Relaxed crystal structures

BaLa3O3 (Pm-3m), relaxed in r2SCAN:
{"group": "Pm-3m", "cell": {"a": 5.279}, "sites": [["Ba", "1a", 0, 0, 0], ["La", "3c", 0, 0.5, 0.5], ["O", "3d", 0.5, 0, 0]]}

BaLa3O3 (P4/nmm), relaxed in r2SCAN:
{"group": "P4/nmm", "origin": 1, "cell": {"a": 5.094, "c": 12.569}, "sites": [["O", "2a", 0, 0, 0], ["La", "2c", 0, 0.5, 0.0031], ["La", "4f", 0, 0, 0.2085], ["O", "2c", 0, 0.5, 0.2157], ["O", "2c", 0, 0.5, 0.8097], ["Ba", "2c", 0, 0.5, 0.4591]]}

BaLa3O3 (P3m1), relaxed in r2SCAN:
{"group": "P3m1", "cell": {"a": 3.965, "c": 13.562}, "sites": [["Ba", "1a", 0, 0, 0], ["La", "1b", "1/3", "2/3", 0.2932], ["O", "1c", "2/3", "1/3", 0.3397], ["O", "1b", "1/3", "2/3", 0.473], ["La", "1c", "2/3", "1/3", 0.5222], ["O", "1a", 0, 0, 0.6347], ["La", "1b", "1/3", "2/3", 0.7326]]}

BaLa3O3 (R3m), relaxed in r2SCAN:
{"group": "R3m", "cell": {"a": 3.737, "c": 38.087}, "sites": [["La", "3a", 0, 0, 0], ["O", "3a", 0, 0, 0.3678], ["Ba", "3a", 0, 0, 0.7468], ["O", "3a", 0, 0, 0.1284], ["La", "3a", 0, 0, 0.4962], ["O", "3a", 0, 0, 0.8639], ["La", "3a", 0, 0, 0.2389]]}

BaLa3O3 (P4/nmm), relaxed in r2SCAN:
{"group": "P4/nmm", "origin": 1, "cell": {"a": 5.133, "c": 64.916}, "sites": [["O", "2a", 0, 0, 0], ["La", "2c", 0, 0.5, 0], ["La", "4f", 0, 0, 0.04], ["O", "2c", 0, 0.5, 0.0395], ["O", "2c", 0, 0.5, 0.9606], ["O", "4f", 0, 0, 0.08], ["La", "2c", 0, 0.5, 0.0792], ["La", "2c", 0, 0.5, 0.9209], ["La", "4f", 0, 0, 0.1197], ["O", "2c", 0, 0.5, 0.1186], ["O", "2c", 0, 0.5, 0.8815], ["O", "4f", 0, 0, 0.1599], ["La", "2c", 0, 0.5, 0.1584], ["La", "2c", 0, 0.5, 0.8416], ["La", "4f", 0, 0, 0.1995], ["O", "2c", 0, 0.5, 0.198], ["O", "2c", 0, 0.5, 0.8026], ["O", "4f", 0, 0, 0.2395], ["La", "2c", 0, 0.5, 0.2385], ["La", "2c", 0, 0.5, 0.7623], ["La", "4f", 0, 0, 0.2778], ["O", "2c", 0, 0.5, 0.2804], ["O", "2c", 0, 0.5, 0.7251], ["Ba", "2c", 0, 0.5, 0.3259], ["Ba", "2c", 0, 0.5, 0.6382], ["Ba", "2c", 0, 0.5, 0.4027], ["Ba", "2c", 0, 0.5, 0.5586], ["Ba", "2c", 0, 0.5, 0.4806]]}

BaLa3O3 (P4/nmm), relaxed in r2SCAN:
{"group": "P4/nmm", "origin": 1, "cell": {"a": 5.15, "c": 62.383}, "sites": [["La", "2a", 0, 0, 0], ["O", "2c", 0, 0.5, 0], ["O", "4f", 0, 0, 0.0414], ["La", "2c", 0, 0.5, 0.0412], ["La", "2c", 0, 0.5, 0.9588], ["La", "4f", 0, 0, 0.0827], ["O", "2c", 0, 0.5, 0.0823], ["O", "2c", 0, 0.5, 0.9177], ["O", "4f", 0, 0, 0.124], ["La", "2c", 0, 0.5, 0.1237], ["La", "2c", 0, 0.5, 0.8763], ["La", "4f", 0, 0, 0.1651], ["O", "2c", 0, 0.5, 0.1652], ["O", "2c", 0, 0.5, 0.8348], ["O", "4f", 0, 0, 0.2061], ["La", "2c", 0, 0.5, 0.2066], ["La", "2c", 0, 0.5, 0.7934], ["La", "4f", 0, 0, 0.2476], ["O", "2c", 0, 0.5, 0.2482], ["O", "2c", 0, 0.5, 0.7518], ["O", "4f", 0, 0, 0.2884], ["La", "2c", 0, 0.5, 0.2891], ["La", "2c", 0, 0.5, 0.7108], ["Ba", "4f", 0, 0, 0.3396], ["Ba", "2c", 0, 0.5, 0.3988], ["Ba", "2c", 0, 0.5, 0.562], ["Ba", "2c", 0, 0.5, 0.4796]]}

BaLa3O3 (Pm), relaxed in r2SCAN:
{"group": "Pm", "cell": {"a": 6.803, "b": 3.968, "c": 67.499, "beta": 89.09}, "sites": [["La", "1a", 0.3333, 0, 0], ["La", "1b", 0.8333, 0.5, 0], ["La", "1a", 0.3145, 0, 0.0907], ["La", "1b", 0.8145, 0.5, 0.0907], ["La", "1a", 0.2957, 0, 0.1811], ["La", "1b", 0.7956, 0.5, 0.1811], ["La", "1a", 0.2768, 0, 0.2716], ["La", "1b", 0.7768, 0.5, 0.2715], ["La", "1a", 0.2585, 0, 0.3618], ["La", "1b", 0.7574, 0.5, 0.3621], ["O", "1a", 0.6669, 0, 0.009], ["O", "1b", 0.1668, 0.5, 0.0091], ["O", "1a", 0.648, 0, 0.1], ["O", "1b", 0.148, 0.5, 0.1], ["O", "1a", 0.6292, 0, 0.1905], ["O", "1b", 0.1291, 0.5, 0.1905], ["O", "1a", 0.6103, 0, 0.2809], ["O", "1b", 0.1103, 0.5, 0.2809], ["O", "1a", 0.5937, 0, 0.3715], ["O", "1b", 0.0895, 0.5, 0.3712], ["O", "1a", 0.3272, 0, 0.0363], ["O", "1b", 0.8271, 0.5, 0.0363], ["O", "1a", 0.3083, 0, 0.1266], ["O", "1b", 0.8083, 0.5, 0.1266], ["O", "1a", 0.2895, 0, 0.217], ["O", "1b", 0.7894, 0.5, 0.217], ["O", "1a", 0.2706, 0, 0.3075], ["O", "1b", 0.7706, 0.5, 0.3073], ["O", "1a", 0.2569, 0, 0.3972], ["O", "1b", 0.7458, 0.5, 0.3987], ["La", "1a", 0.6605, 0, 0.0462], ["La", "1b", 0.1606, 0.5, 0.0462], ["La", "1a", 0.6417, 0, 0.1366], ["La", "1b", 0.1417, 0.5, 0.1366], ["La", "1a", 0.6227, 0, 0.227], ["La", "1b", 0.123, 0.5, 0.227], ["La", "1a", 0.6047, 0, 0.3175], ["La", "1b", 0.1033, 0.5, 0.3175], ["La", "1a", 0.582, 0, 0.4079], ["La", "1b", 0.0878, 0.5, 0.408], ["O", "1a", -0.0123, 0, 0.0679], ["O", "1b", 0.4877, 0.5, 0.0679], ["O", "1a", -0.0312, 0, 0.1583], ["O", "1b", 0.4689, 0.5, 0.1583], ["O", "1a", -0.0497, 0, 0.2488], ["O", "1b", 0.4497, 0.5, 0.2488], ["O", "1a", -0.0702, 0, 0.339], ["O", "1b", 0.4328, 0.5, 0.3394], ["O", "1a", -0.0698, 0, 0.4293], ["O", "1b", 0.3897, 0.5, 0.4313], ["Ba", "1a", 0.2404, 0, 0.4549], ["Ba", "1b", 0.7408, 0.5, 0.4514], ["Ba", "1a", 0.6219, 0, 0.5032], ["Ba", "1b", 0.1162, 0.5, 0.5293], ["Ba", "1a", 0.6189, 0, 0.5647], ["Ba", "1b", 0.1166, 0.5, 0.5961], ["Ba", "1a", 0.5986, 0, 0.6295], ["Ba", "1b", 0.0981, 0.5, 0.6608], ["Ba", "1a", 0.6033, 0, 0.6964], ["Ba", "1b", 0.0994, 0.5, 0.7215], ["La", "1a", 0.0505, 0, 0.7696], ["La", "1b", 0.5497, 0.5, 0.7641], ["La", "1a", 0.7006, 0, 0.8106], ["La", "1b", 0.2127, 0.5, 0.8119], ["La", "1a", 0.3667, 0, 0.8566], ["La", "1b", 0.8622, 0.5, 0.8562], ["La", "1a", 0.0207, 0, 0.9017], ["La", "1b", 0.5236, 0.5, 0.9019], ["La", "1a", 0.6807, 0, 0.9464], ["La", "1b", 0.1786, 0.5, 0.9463]]}

BaLa3O3 (C2), relaxed in r2SCAN:
{"group": "C2", "cell": {"a": 3.948, "b": 6.85, "c": 78.516, "beta": 94.33}, "sites": [["Ba", "4c", 0.3903, 0, 0.4265], ["Ba", "4c", 0.4645, 0.6679, 0.4763], ["Ba", "4c", 0.2128, 0.6032, 0.9755], ["La", "4c", -0.1445, 0.3381, 0.0699], ["La", "4c", -0.0844, 0.0023, 0.11], ["La", "4c", -0.027, 0.3345, 0.1482], ["La", "4c", 0.0323, 0.0013, 0.1878], ["La", "4c", 0.0898, 0.3337, 0.2261], ["La", "4c", 0.1491, 0.0006, 0.2657], ["La", "4c", 0.2661, 0, 0.3437], ["La", "4c", 0.2064, 0.3329, 0.3039], ["La", "4c", 0.3263, 0.3329, 0.3838], ["O", "4c", -0.0989, 0.3351, 0.1003], ["O", "4c", -0.057, 0.6682, 0.1282], ["O", "4c", -0.015, 0.0014, 0.1562], ["O", "4c", 0.0192, 0.3344, 0.179], ["O", "4c", 0.0601, 0.6676, 0.2063], ["O", "4c", 0.1017, 0.0007, 0.2341], ["O", "4c", 0.136, 0.3337, 0.2569], ["O", "4c", 0.1771, 0.6668, 0.2844], ["O", "4c", 0.2189, -0.0001, 0.3122]]}
